Relaxed point defects in Zn3HgTe4 (P-43m)

Each is one defect in a periodic cell, named by the atoms that it adds and removes. Nearby atoms may have rearranged, and its site needn't be the most stable one. Unless it was free, the lattice is the bulk crystal's, which may come from another functional.

One Te vacancy (Hg6Te23Zn18, charge +2), relaxed in r2SCAN:
47
Lattice="-6.2274 -6.2274 6.2274 -6.2274 6.2274 6.2274 -6.2274 0 -12.4549" pbc="T T T"
Te -7.877 -1.62 -10.773
Te -7.885 1.571 -7.794
Zn -8.976 -2.74 -6.61
Hg -6.183 0.005 -6.169
Zn -9.368 3.089 -6.191
Te -7.857 -1.637 -4.572
Te -10.842 1.62 -4.609
Zn -9.343 0.047 -3.126
Zn -3.111 -0.003 -3.107
Zn -12.427 3.091 -3.14
Zn -6.206 3.077 -3.098
Zn -12.849 -2.744 -2.738
Te -16.992 -1.628 -1.653
Te -7.847 -4.577 -1.625
Te -10.787 -1.651 -1.65
Te -4.59 -1.629 -1.628
Te -14.028 1.58 -1.649
Te -7.844 1.615 -1.616
Te -10.859 4.558 -1.57
Zn -9.347 -3.142 0.045
Hg -12.36 0.008 0.016
Hg -6.233 -0.046 -0.034
Zn -9.312 3.083 0.04
Te -10.821 -4.616 1.641
Te -14.014 -1.66 1.579
Te -7.86 -1.614 1.613
Te -10.802 1.607 1.642
Te -4.646 1.63 1.573
Te -7.844 4.614 1.634
Zn -6.24 -3.12 3.057
Zn -9.328 -0.011 3.134
Zn -3.182 0.07 3.065
Zn -12.404 3.087 3.101
Zn -6.22 3.105 3.097
Zn -15.182 -0.387 3.49
Te -7.859 -4.554 4.6
Te -10.827 -1.627 4.597
Te -4.652 -1.576 4.557
Te -7.841 1.633 4.603
Hg -6.556 5.881 5.888
Zn -9.381 -3.117 6.237
Hg -12.45 -0.043 6.217
Hg -6.228 0.04 6.219
Zn -9.338 3.105 6.223
Te -7.891 -1.564 7.813
Te -10.871 1.642 7.809
Zn -9.39 0.075 9.28

One Te vacancy (Hg6Te23Zn18, charge -2), relaxed in r2SCAN:
47
Lattice="-6.2274 -6.2274 6.2274 -6.2274 6.2274 6.2274 -6.2274 0 -12.4549" pbc="T T T"
Te -7.727 -1.474 -10.939
Te -8.029 1.517 -7.77
Te -10.784 -1.883 -7.716
Hg -6.166 -0.146 -6.37
Zn -9.504 3.148 -6.284
Zn -9.13 -3.858 -5.732
Hg -11.778 -4.781 -4.809
Te -7.834 -1.691 -4.665
Te -10.909 1.583 -4.628
Zn -9.367 -0.057 -3.214
Zn -6.255 3.06 -3.178
Zn -12.492 3.208 -3.168
Zn -12.856 -3.144 -3.093
Zn -6.187 -3.074 -3.104
Zn -3.012 0.062 -3.069
Te -10.717 4.73 -1.877
Te -10.869 -1.801 -1.806
Te -7.837 -4.621 -1.708
Te -14.046 1.587 -1.705
Te -7.884 1.564 -1.663
Te -4.54 -1.621 -1.623
Hg -12.419 -0.118 -0.161
Zn -9.355 -3.178 -0.054
Zn -9.387 3.182 -0.12
Hg -6.213 -0.03 -0.001
Te -14.068 -1.676 1.524
Te -10.867 1.62 1.52
Te -10.839 -4.68 1.582
Te -7.892 -1.656 1.594
Te -7.856 4.58 1.594
Te -4.628 1.577 1.676
Zn -15.328 0.607 2.289
Zn -3.165 -0.234 3.132
Zn -9.368 0.021 3.06
Zn -6.323 -3.163 3.197
Zn -6.177 3.165 3.186
Te -10.848 -1.673 4.545
Te -7.853 1.594 4.606
Te -7.713 -4.746 4.768
Te -4.821 4.775 4.803
Hg -6.196 -0.141 6.143
Zn -9.342 -3.23 6.162
Hg -12.452 -0.031 6.19
Zn -9.254 3.148 6.314
Te -8.032 -1.562 7.819
Te -10.885 1.65 7.834
Zn -9.516 -0.037 9.429

One Te vacancy (Hg6Te23Zn18, charge -1, atomic moments summing to 0.5 μB), relaxed in r2SCAN:
47
Lattice="-6.2274 -6.2274 6.2274 -6.2274 6.2274 6.2274 -6.2274 0 -12.4549" pbc="T T T"
Te -7.954 1.562 -7.906
Zn -9.112 -2.896 -6.552
Zn -9.482 3.125 -6.376
Hg -6.228 -0.004 -6.334
Te -7.886 -1.653 -4.628
Te -10.878 1.605 -4.647
Hg -10.905 -4.69 -4.373
Zn -12.583 3.133 -3.255
Zn -12.675 -3.105 -3.226
Zn -6.233 3.013 -3.159
Zn -9.429 -0.019 -3.141
Zn -3.038 0.025 -3.049
Te -7.867 -4.68 -1.659
Te -10.908 -1.703 -1.706
Te -4.618 -1.653 -1.653
Te -14.103 1.535 -1.708
Te -10.861 4.555 -1.709
Te -7.882 1.559 -1.642
Zn -9.383 -3.164 -0.054
Hg -6.224 -0.054 0.007
Hg -12.456 -0.038 -0.028
Zn -9.356 3.109 -0.037
Te -14.048 -1.768 1.516
Te -10.822 -4.692 1.593
Te -7.905 -1.677 1.593
Te -10.856 1.599 1.584
Te -4.641 1.613 1.61
Te -7.869 4.57 1.61
Zn -15.469 -0.148 3.006
Zn -3.114 -0.128 2.97
Zn -6.391 -3.269 3.133
Zn -9.369 -0.032 3.096
Zn -12.47 3.063 3.107
Zn -6.183 3.153 3.173
Te -4.705 -1.655 4.541
Te -10.862 -1.688 4.553
Te -7.886 1.606 4.578
Te -7.71 -4.808 4.766
Te -4.837 4.749 4.785
Zn -9.327 -3.248 6.099
Hg -12.433 -0.063 6.233
Hg -6.296 -0.034 6.236
Zn -9.291 3.155 6.277
Te -7.715 4.747 7.665
Te -8.024 -1.601 7.787
Te -10.871 1.636 7.829
Zn -9.565 -0.111 9.371

One Te vacancy (Hg6Te23Zn18, charge -3, atomic moments summing to 0.5 μB), loosely relaxed in r2SCAN:
47
Lattice="-6.2274 -6.2274 6.2274 -6.2274 6.2274 6.2274 -6.2274 0 -12.4549" pbc="T T T"
Te -7.703 -1.455 -10.942
Te -10.783 -1.793 -7.805
Te -8.034 1.517 -7.753
Te -11.02 4.776 -7.645
Hg -6.219 -0.178 -6.342
Zn -9.477 3.147 -6.26
Zn -9.276 -3.887 -5.874
Hg -11.676 -4.599 -5.022
Te -7.884 -1.756 -4.668
Te -10.895 1.578 -4.616
Zn -9.369 -0.095 -3.203
Zn -6.259 3.048 -3.199
Zn -12.486 3.2 -3.161
Zn -12.791 -3.288 -3.145
Zn -6.211 -3.085 -3.086
Zn -3.01 0.064 -3.081
Te -10.882 -1.819 -1.789
Te -10.729 4.694 -1.815
Te -7.825 -4.63 -1.661
Te -13.998 1.558 -1.712
Te -7.895 1.555 -1.663
Te -4.547 -1.62 -1.618
Zn -9.353 -3.175 -0.053
Hg -12.427 -0.165 -0.125
Zn -9.415 3.151 -0.089
Hg -6.218 -0.017 -0.002
Te -10.846 -4.691 1.577
Te -14.093 -1.667 1.577
Te -7.899 -1.643 1.602
Te -10.882 1.601 1.555
Te -4.625 1.617 1.646
Te -7.847 4.566 1.6
Zn -15.46 0.66 2.333
Zn -3.165 -0.169 3.087
Zn -9.38 0.015 3.091
Zn -6.309 -3.142 3.186
Zn -6.166 3.18 3.203
Te -10.857 -1.682 4.559
Te -7.85 1.597 4.617
Te -7.701 -4.743 4.747
Zn -9.306 -3.207 6.153
Hg -6.194 -0.148 6.166
Hg -12.431 -0.001 6.224
Zn -9.236 3.168 6.324
Te -8.002 -1.582 7.845
Te -10.847 1.661 7.862
Zn -9.475 -0.042 9.431

One interstitial Te atom (Hg6Te25Zn18, charge -2), loosely relaxed in r2SCAN:
49
Lattice="-6.2274 -6.2274 6.2274 -6.2274 6.2274 6.2274 -6.2274 0 -12.4549" pbc="T T T"
Te -7.843 1.644 -7.861
Zn -9.26 -3.088 -6.305
Hg -6.256 -0.007 -6.251
Hg -12.401 0.068 -6.227
Zn -8.884 3.124 -5.878
Te -10.804 -4.612 -4.685
Te -10.79 1.769 -4.654
Te -13.983 -1.567 -4.55
Te -7.898 -1.557 -4.585
Zn -12.365 3.558 -3.389
Zn -12.378 -3.158 -3.135
Zn -6.302 -3.071 -3.104
Zn -9.433 0.046 -3.118
Zn -3.12 0.049 -3.118
Zn -15.397 0.123 -3.019
Zn -6.103 2.827 -2.595
Te -13.855 2.183 -1.881
Te -4.601 -1.63 -1.664
Te -10.799 4.778 -1.694
Te -10.815 -1.65 -1.614
Te -7.808 -4.538 -1.505
Te -7.943 1.404 -1.403
Te -15.074 -0.737 -0.595
Zn -9.555 3.076 -0.119
Hg -12.529 -0.031 -0.025
Zn -9.384 -3.099 0.075
Hg -6.172 -0.191 0.102
Te -1.647 -1.367 1.385
Te -8.108 4.594 1.458
Te -10.974 1.606 1.609
Te -4.69 1.601 1.614
Te -10.903 -4.6 1.699
Te -7.926 -1.632 1.716
Te -13.749 -1.795 2.311
Zn -6.746 2.896 2.905
Zn -9.531 -0.055 3.139
Zn -3.128 0.041 3.099
Zn -15.413 0.086 3.114
Zn -6.255 -3.087 3.17
Te -5.068 4.419 3.953
Te -7.881 -4.556 4.625
Te -4.615 -1.565 4.603
Te -8.057 1.505 4.653
Te -10.771 -1.672 4.829
Zn -9.387 3.154 6.27
Zn -9.245 -3.114 6.386
Hg -12.434 -0.005 6.362
Te -10.821 1.671 7.93
Hg -12.247 -0.105 12.086

One interstitial Te atom (Hg6Te25Zn18, charge -1, atomic moments summing to 0.6 μB), loosely relaxed in r2SCAN:
49
Lattice="-6.2274 -6.2274 6.2274 -6.2274 6.2274 6.2274 -6.2274 0 -12.4549" pbc="T T T"
Zn -9.304 0.001 -9.321
Te -10.824 -1.584 -7.842
Te -7.739 1.551 -7.846
Zn -9.276 -3.053 -6.261
Hg -6.173 -0.085 -6.179
Hg -12.458 -0.034 -6.203
Zn -8.989 2.907 -5.956
Te -10.768 -4.565 -4.62
Te -7.851 -1.601 -4.55
Te -10.801 1.613 -4.603
Te -14.039 -1.594 -4.506
Zn -12.29 3.35 -3.247
Zn -12.353 -3.112 -3.073
Zn -3.043 0.04 -3.122
Zn -15.384 0.232 -3.116
Zn -9.353 -0.006 -3.046
Zn -6.016 2.932 -2.787
Te -4.567 -1.587 -1.68
Te -13.873 2.008 -1.738
Te -10.742 4.701 -1.651
Te -7.805 -4.525 -1.569
Te -10.841 -1.589 -1.546
Te -7.826 1.504 -1.499
Te -15.544 -1.003 -0.752
Zn -9.455 3.024 -0.064
Zn -9.344 -3.071 0.039
Hg -12.797 -0.121 -0.013
Hg -6.181 -0.128 0.06
Te -10.948 1.544 1.538
Te -8.005 4.523 1.526
Te -1.61 -1.551 1.554
Te -4.581 1.586 1.625
Te -10.803 -4.612 1.652
Te -7.877 -1.609 1.687
Te -13.876 -1.828 2.11
Zn -6.431 2.856 2.992
Zn -6.209 -3.082 3.125
Zn -9.445 0.015 3.099
Zn -15.442 0.064 3.131
Zn -12.407 3.105 3.088
Te -7.95 -4.419 4.608
Te -7.932 1.538 4.64
Te -10.811 -1.553 4.753
Hg -6.35 -6.05 6.249
Zn -9.339 3.187 6.175
Zn -9.338 -3.001 6.339
Hg -12.519 0.021 6.333
Te -10.801 1.739 7.8
Te -11.72 -1.175 10.101

One interstitial Hg atom (Hg7Te24Zn18, charge +2), relaxed in r2SCAN:
49
Lattice="-6.2274 -6.2274 6.2274 -6.2274 6.2274 6.2274 -6.2274 0 -12.4549" pbc="T T T"
Te -7.883 -1.646 -10.79
Te -7.902 1.634 -7.865
Hg -5.995 0.232 -6.477
Zn -9.373 -3.103 -6.297
Zn -9.367 3.099 -6.208
Te -10.982 -4.728 -4.733
Te -7.723 -1.493 -4.738
Te -10.857 1.611 -4.624
Zn -12.544 -3.09 -3.123
Hg -9.339 -3.125 -3.113
Zn -3.119 0.016 -3.101
Zn -9.34 0.074 -3.118
Zn -12.438 3.102 -3.132
Zn -6.248 3.101 -3.088
Te -14.089 1.643 -1.652
Te -4.585 -1.604 -1.605
Te -7.83 1.611 -1.601
Te -10.808 4.555 -1.631
Te -10.965 -1.493 -1.492
Hg -6.2 -0.006 0.005
Zn -9.297 3.105 -0.001
Zn -9.312 -3.089 0.077
Hg -12.675 0.242 0.245
Te -14.09 -1.663 1.634
Te -7.824 -1.591 1.631
Te -4.606 1.629 1.601
Te -10.781 1.653 1.646
Te -10.826 -4.581 1.651
Te -7.88 4.584 1.669
Zn -6.229 -3.101 3.111
Zn -15.572 -0.055 3.108
Zn -9.303 0.017 3.125
Zn -3.151 0.011 3.093
Zn -12.386 3.138 3.126
Zn -6.223 3.075 3.107
Te -7.859 -4.576 4.585
Te -10.79 -1.648 4.555
Te -4.625 -1.599 4.591
Te -7.839 1.627 4.617
Te -13.937 1.492 4.741
Hg -6.481 5.94 5.965
Zn -9.338 -3.122 6.229
Hg -6.247 -0.014 6.209
Zn -9.333 3.102 6.214
Hg -12.189 -0.287 6.48
Te -7.87 -1.598 7.828
Te -10.823 1.658 7.863
Zn -9.344 0.016 9.325
Te -10.792 -1.654 10.79

Hg in place of one Te atom (Hg7Te23Zn18, charge -2), relaxed in r2SCAN:
48
Lattice="-6.2274 -6.2274 6.2274 -6.2274 6.2274 6.2274 -6.2274 0 -12.4549" pbc="T T T"
Te -7.649 -1.376 -10.984
Te -8.016 1.591 -7.769
Zn -9.613 -3.595 -6.426
Zn -9.492 3.178 -6.253
Hg -12.446 -0.1 -6.215
Hg -6.35 -0.075 -6.225
Hg -12.119 -4.559 -5.996
Te -7.977 -1.785 -4.68
Te -10.848 1.597 -4.605
Hg -10.278 -4.618 -3.985
Zn -12.688 -3.598 -3.414
Zn -3.149 -0.061 -3.176
Zn -6.237 3.056 -3.156
Zn -12.484 3.198 -3.248
Zn -6.276 -3.101 -3.12
Zn -9.375 -0.115 -3.14
Zn -15.604 -0.06 -3.018
Te -10.939 -1.784 -1.765
Te -13.952 1.597 -1.736
Te -7.879 1.567 -1.661
Te -4.597 -1.643 -1.614
Te -10.821 4.572 -1.583
Te -7.65 -4.614 -1.409
Te -17.222 -1.408 -1.427
Zn -9.392 -3.1 -0.065
Hg -12.394 -0.071 -0.086
Hg -6.188 0.038 -0.001
Zn -9.336 3.062 0.007
Te -10.863 -4.647 1.568
Te -14.043 -1.662 1.603
Te -7.917 -1.557 1.565
Te -10.864 1.615 1.621
Te -4.606 1.677 1.629
Te -7.815 4.547 1.635
Zn -3.082 -0.053 3.028
Zn -6.316 -3.054 3.068
Zn -9.347 0.058 3.137
Zn -6.14 3.182 3.253
Zn -15.227 -0.178 3.429
Te -7.942 -4.594 4.509
Te -4.609 -1.612 4.51
Te -10.878 -1.604 4.562
Te -7.832 1.633 4.655
Zn -9.377 -3.091 6.155
Zn -9.206 3.225 6.33
Hg -12.267 -0.031 6.429
Te -7.952 -1.621 7.849
Te -10.744 1.713 7.941

Hg in place of one Te atom (Hg7Te23Zn18, charge -4), relaxed in r2SCAN:
48
Lattice="-6.2274 -6.2274 6.2274 -6.2274 6.2274 6.2274 -6.2274 0 -12.4549" pbc="T T T"
Te -7.87 1.533 -7.864
Zn -9.784 -3.586 -6.377
Zn -9.376 3.029 -6.353
Hg -12.375 -0.076 -6.237
Hg -6.204 -0.029 -6.111
Hg -11.59 -5.659 -5.801
Te -7.909 -1.665 -4.675
Te -13.91 4.705 -4.746
Te -10.832 1.604 -4.61
Hg -10.352 -3.986 -3.913
Zn -12.571 -3.174 -3.17
Zn -6.199 3.067 -3.182
Zn -9.351 -0.077 -3.115
Zn -3.014 0.016 -3.111
Zn -12.536 3.085 -3.147
Zn -6.34 -3.018 -3.041
Te -7.968 -4.636 -1.732
Te -14.092 1.551 -1.694
Te -4.572 -1.617 -1.617
Te -7.854 1.607 -1.636
Te -10.891 4.476 -1.575
Te -10.949 -1.492 -1.518
Zn -9.33 -3.048 -0.099
Hg -6.21 0.001 -0.016
Zn -9.373 3.068 0.036
Hg -12.505 0.117 0.141
Te -10.715 -4.587 1.61
Te -14.083 -1.757 1.562
Te -7.873 -1.59 1.61
Te -4.574 1.627 1.569
Te -7.804 4.588 1.569
Te -10.851 1.687 1.769
Zn -16.136 -0.275 2.56
Zn -3.041 -0.061 2.992
Zn -6.305 -3.119 3.141
Zn -6.22 3.079 3.077
Zn -9.365 -0.01 3.159
Te -4.593 -1.599 4.481
Te -10.884 -1.631 4.604
Te -7.843 1.603 4.63
Te -4.693 4.557 4.589
Te -7.739 -4.717 4.685
Zn -9.312 -3.162 6.098
Hg -12.471 0.229 6.17
Zn -9.275 3.17 6.312
Te -7.915 -1.617 7.779
Te -10.797 1.673 7.912
Zn -9.391 -0.103 9.347

Hg in place of one Te atom (Hg7Te23Zn18, charge -3, atomic moments summing to 0.5 μB), relaxed in r2SCAN:
48
Lattice="-6.2274 -6.2274 6.2274 -6.2274 6.2274 6.2274 -6.2274 0 -12.4549" pbc="T T T"
Te -7.817 1.546 -7.866
Zn -9.886 -3.495 -6.418
Hg -12.391 -0.042 -6.262
Zn -9.339 3.033 -6.328
Hg -6.22 -0.054 -6.1
Te -13.881 4.715 -4.78
Te -7.942 -1.689 -4.659
Te -10.832 1.605 -4.617
Hg -10.444 -3.99 -3.917
Zn -12.561 3.077 -3.166
Zn -6.206 3.082 -3.167
Zn -9.34 -0.051 -3.127
Zn -3.009 0.037 -3.08
Zn -12.542 -2.975 -2.976
Zn -6.322 -3.026 -3.046
Te -7.962 -4.635 -1.729
Te -14.153 1.587 -1.691
Te -4.567 -1.612 -1.625
Te -7.838 1.602 -1.631
Te -10.915 -1.437 -1.459
Te -10.93 4.431 -1.539
Zn -9.323 -3.083 -0.081
Hg -6.203 -0.021 -0.009
Zn -9.349 3.047 0.041
Hg -12.596 0.143 0.142
Hg -17.606 0.44 0.329
Te -10.743 -4.599 1.616
Te -14.118 -1.717 1.609
Te -7.877 -1.609 1.608
Te -4.566 1.625 1.559
Te -7.818 4.599 1.575
Te -10.864 1.663 1.741
Zn -16.251 -0.322 2.633
Zn -2.998 -0.044 2.955
Zn -6.304 -3.135 3.128
Zn -9.365 -0.017 3.149
Zn -6.233 3.061 3.06
Te -4.605 -1.554 4.435
Te -4.639 4.511 4.539
Te -10.856 -1.642 4.607
Te -7.86 1.612 4.617
Te -7.684 -4.734 4.708
Zn -9.279 -3.183 6.102
Hg -12.486 0.153 6.147
Zn -9.28 3.177 6.304
Te -7.863 -1.63 7.782
Te -10.822 1.65 7.868
Zn -9.376 -0.095 9.308

Zn in place of one Te atom (Hg6Te23Zn19, charge +2), loosely relaxed in r2SCAN:
48
Lattice="-6.2274 -6.2274 6.2274 -6.2274 6.2274 6.2274 -6.2274 0 -12.4549" pbc="T T T"
Te -7.887 -1.624 -10.762
Te -7.907 1.572 -7.777
Zn -8.986 -2.749 -6.615
Zn -9.382 3.134 -6.177
Hg -6.19 0.005 -6.15
Te -7.87 -1.644 -4.572
Te -10.84 1.614 -4.612
Zn -11.434 -5.185 -3.91
Zn -9.361 0.025 -3.115
Zn -3.118 -0.002 -3.086
Zn -12.426 3.085 -3.138
Zn -6.226 3.098 -3.087
Zn -12.695 -2.962 -2.891
Te -10.813 -1.671 -1.65
Te -14.024 1.577 -1.654
Te -7.863 -4.589 -1.624
Te -17.016 -1.594 -1.617
Te -4.611 -1.633 -1.625
Te -7.853 1.61 -1.619
Te -10.863 4.56 -1.567
Zn -9.339 -3.125 0.035
Hg -12.395 -0.026 0.009
Hg -6.231 -0.031 -0.013
Zn -9.279 3.081 0.054
Te -14.06 -1.625 1.611
Te -7.855 -1.619 1.622
Te -10.822 1.603 1.616
Te -4.648 1.653 1.592
Te -7.846 4.633 1.641
Te -10.821 -4.595 1.651
Zn -6.234 -3.133 3.063
Zn -9.336 0.001 3.121
Zn -3.197 0.066 3.079
Zn -12.425 3.073 3.099
Zn -6.236 3.128 3.119
Zn -15.386 -0.211 3.342
Te -7.843 -4.567 4.623
Te -10.826 -1.62 4.594
Te -4.664 -1.579 4.566
Te -7.842 1.628 4.606
Hg -6.413 6.041 6.087
Zn -9.374 -3.106 6.23
Hg -12.444 -0.039 6.217
Hg -6.255 0.024 6.244
Zn -9.342 3.104 6.206
Te -7.863 -1.621 7.837
Te -10.844 1.625 7.822
Zn -9.36 0.036 9.295

Zn in place of one Te atom (Hg6Te23Zn19, charge -2), loosely relaxed in r2SCAN:
48
Lattice="-6.2274 -6.2274 6.2274 -6.2274 6.2274 6.2274 -6.2274 0 -12.4549" pbc="T T T"
Te -7.657 -1.389 -10.982
Te -8.015 1.571 -7.765
Zn -9.575 -3.653 -6.359
Zn -9.483 3.183 -6.253
Hg -12.445 -0.12 -6.22
Hg -6.341 -0.116 -6.24
Hg -12.097 -4.687 -5.975
Te -7.984 -1.805 -4.678
Te -10.86 1.595 -4.617
Zn -10.406 -4.519 -4.11
Zn -12.629 -3.648 -3.375
Zn -9.385 -0.115 -3.161
Zn -3.142 -0.054 -3.174
Zn -6.251 3.068 -3.168
Zn -12.475 3.207 -3.23
Zn -6.275 -3.114 -3.119
Zn -15.588 -0.088 -3.048
Te -10.922 -1.804 -1.776
Te -13.958 1.578 -1.745
Te -7.889 1.564 -1.676
Te -4.6 -1.643 -1.623
Te -10.804 4.602 -1.623
Te -7.707 -4.621 -1.469
Te -17.218 -1.422 -1.452
Zn -9.385 -3.114 -0.062
Hg -12.408 -0.109 -0.093
Hg -6.202 0.033 -0.015
Zn -9.354 3.072 -0.016
Te -10.872 -4.654 1.567
Te -14.078 -1.64 1.614
Te -7.906 -1.578 1.568
Te -10.87 1.602 1.601
Te -4.609 1.649 1.635
Te -7.824 4.553 1.614
Zn -6.288 -3.073 3.06
Zn -3.091 -0.087 3.052
Zn -9.345 0.051 3.125
Zn -15.42 0.026 3.225
Zn -6.158 3.173 3.225
Te -7.918 -4.595 4.522
Te -4.596 -1.669 4.547
Te -10.871 -1.616 4.558
Te -7.827 1.619 4.651
Zn -9.377 -3.103 6.164
Zn -9.215 3.218 6.312
Hg -12.311 -0.008 6.367
Te -7.914 -1.675 7.857
Te -10.74 1.685 7.911

Zn in place of one Te atom (Hg6Te23Zn19, charge -4), loosely relaxed in r2SCAN:
48
Lattice="-6.2274 -6.2274 6.2274 -6.2274 6.2274 6.2274 -6.2274 0 -12.4549" pbc="T T T"
Te -7.891 1.582 -7.905
Zn -9.746 -3.518 -6.268
Zn -9.397 3.065 -6.346
Hg -12.437 -0.095 -6.22
Hg -6.25 0.008 -6.206
Hg -11.698 -5.458 -5.524
Te -7.875 -1.624 -4.657
Te -10.846 1.592 -4.62
Zn -10.176 -4.039 -3.967
Zn -12.443 -3.477 -3.486
Zn -12.562 3.067 -3.166
Zn -6.227 3.082 -3.205
Zn -6.31 -3.026 -3.055
Zn -9.353 -0.063 -3.11
Zn -3.03 0.04 -3.108
Te -7.924 -4.628 -1.697
Te -14.11 1.559 -1.667
Te -10.915 -1.599 -1.619
Te -4.573 -1.609 -1.614
Te -7.859 1.624 -1.632
Te -10.906 4.491 -1.605
Zn -9.323 -3.05 -0.087
Hg -12.446 0.02 0.029
Hg -6.215 0.011 -0.009
Zn -9.389 3.09 0.021
Te -10.753 -4.597 1.59
Te -14.103 -1.717 1.563
Te -7.87 -1.593 1.621
Te -4.577 1.631 1.579
Te -7.824 4.577 1.591
Te -10.866 1.661 1.716
Zn -16.074 -0.157 2.654
Zn -3.054 -0.083 3.018
Zn -6.298 -3.136 3.148
Zn -6.172 3.114 3.122
Zn -9.364 0.007 3.151
Te -4.605 -1.617 4.518
Te -10.891 -1.63 4.585
Te -7.843 1.615 4.621
Te -7.747 -4.717 4.686
Te -4.749 4.643 4.681
Zn -9.315 -3.147 6.096
Hg -12.482 0.158 6.204
Zn -9.284 3.158 6.307
Te -7.708 4.698 7.705
Te -7.925 -1.657 7.809
Te -10.805 1.646 7.895
Zn -9.397 -0.122 9.381

Zn in place of one Te atom (Hg6Te23Zn19, charge +1, atomic moments summing to 0.5 μB), relaxed in r2SCAN:
48
Lattice="-6.2274 -6.2274 6.2274 -6.2274 6.2274 6.2274 -6.2274 0 -12.4549" pbc="T T T"
Te -7.859 -1.612 -10.745
Te -7.895 1.595 -7.797
Zn -9.02 -2.819 -6.547
Hg -12.496 0.033 -6.164
Hg -6.204 -0.028 -6.213
Zn -9.35 3.125 -6.196
Te -7.869 -1.658 -4.563
Te -10.829 1.615 -4.597
Zn -11.059 -4.905 -4.191
Zn -12.635 -3.155 -3.19
Zn -9.385 -0.012 -3.087
Zn -3.114 -0.025 -3.094
Zn -6.213 3.047 -3.092
Zn -12.405 3.092 -3.093
Te -10.881 -1.741 -1.725
Te -7.861 -4.646 -1.636
Te -4.613 -1.631 -1.606
Te -14.018 1.559 -1.616
Te -7.864 1.584 -1.607
Te -10.813 4.582 -1.594
Te -17.07 -1.53 -1.507
Zn -9.37 -3.166 -0.033
Hg -12.377 -0.113 0.022
Hg -6.222 -0.007 0.025
Zn -9.328 3.079 0.034
Hg -0.129 0.067 0.058
Te -10.825 -4.641 1.632
Te -14.028 -1.686 1.63
Te -7.891 -1.64 1.591
Te -10.834 1.585 1.625
Te -7.842 4.601 1.646
Te -4.641 1.657 1.661
Zn -6.258 -3.114 3.062
Zn -15.518 -0.067 3.072
Zn -9.348 -0.02 3.124
Zn -3.174 0.032 3.142
Zn -12.434 3.056 3.142
Zn -6.232 3.163 3.198
Te -7.876 -4.548 4.626
Te -10.851 -1.632 4.602
Te -4.681 -1.613 4.623
Te -7.856 1.619 4.624
Hg -12.459 -0.024 6.227
Zn -9.333 3.118 6.234
Zn -9.393 -3.082 6.257
Te -10.854 1.638 7.846
Te -7.934 -1.577 7.861
Zn -9.404 0.039 9.363

Zn in place of one Te atom (Hg6Te23Zn19, charge -3, atomic moments summing to 0.6 μB), relaxed in r2SCAN:
48
Lattice="-6.2274 -6.2274 6.2274 -6.2274 6.2274 6.2274 -6.2274 0 -12.4549" pbc="T T T"
Te -7.681 -1.449 -10.972
Te -7.965 1.577 -7.828
Zn -9.623 -3.598 -6.299
Zn -9.442 3.134 -6.286
Hg -12.424 -0.119 -6.215
Hg -6.317 -0.066 -6.2
Hg -11.999 -5.078 -5.913
Te -7.944 -1.738 -4.665
Te -10.847 1.593 -4.61
Zn -10.367 -4.321 -4.09
Zn -12.556 -3.57 -3.43
Zn -3.128 -0.021 -3.18
Zn -12.502 3.148 -3.193
Zn -6.262 3.084 -3.199
Zn -6.289 -3.076 -3.091
Zn -15.592 -0.093 -3.059
Zn -9.365 -0.102 -3.125
Te -10.914 -1.716 -1.698
Te -14.015 1.574 -1.704
Te -7.873 1.592 -1.661
Te -4.588 -1.627 -1.623
Te -10.842 4.569 -1.612
Te -7.767 -4.628 -1.526
Zn -9.355 -3.082 -0.058
Hg -12.395 -0.053 -0.039
Hg -6.202 0.03 -0.021
Zn -9.371 3.08 -0.011
Te -10.835 -4.618 1.566
Te -14.097 -1.644 1.594
Te -7.886 -1.568 1.587
Te -4.593 1.638 1.611
Te -7.825 4.549 1.608
Te -10.86 1.639 1.659
Zn -6.306 -3.097 3.09
Zn -3.087 -0.094 3.058
Zn -15.592 0.019 3.104
Zn -9.349 0.041 3.137
Zn -6.155 3.135 3.187
Te -7.906 -4.635 4.532
Te -4.605 -1.675 4.546
Te -10.883 -1.623 4.556
Te -7.824 1.613 4.642
Te -4.75 4.732 4.729
Zn -9.362 -3.119 6.131
Hg -12.365 0.027 6.314
Zn -9.24 3.187 6.304
Te -7.922 -1.669 7.825
Te -10.768 1.671 7.906
